Relaxed structures from a DFT study of gaseous RuBr2(CO); name: dibromo(carbonyl)ruthenium

They can include metastable forms and fragments. An ion may have rearranged or come apart. Learned potentials proposed many of the starting structures.

The neutral form of RuBr2(CO) (2 Br, 1 C, 1 O and 1 Ru atoms, triplet), relaxed in ωB97X-D3(BJ):
5
pbc="F F F"
Ru -0.364 -0.309 0.69
Br -0.402 -2.586 0.002
Br -0.57 1.761 1.847
C 0.422 0.358 -0.802
O 0.914 0.776 -1.737

The cation of RuBr2(CO) (2 Br, 1 C, 1 O and 1 Ru atoms, charge +1, quartet), relaxed in ωB97X-D3(BJ):
5
pbc="F F F"
Ru -0.382 -0.377 0.747
Br -0.319 -2.519 -0.082
Br -0.594 1.618 1.866
C 0.415 0.409 -0.811
O 0.88 0.868 -1.72

The anion of RuBr2(CO) (2 Br, 1 C, 1 O and 1 Ru atoms, charge -1, doublet), relaxed in ωB97X-D3(BJ):
5
pbc="F F F"
Ru -0.372 -0.303 0.608
Br -0.417 -2.642 -0.072
Br -0.728 1.728 1.907
C 0.478 0.381 -0.766
O 1.039 0.836 -1.677
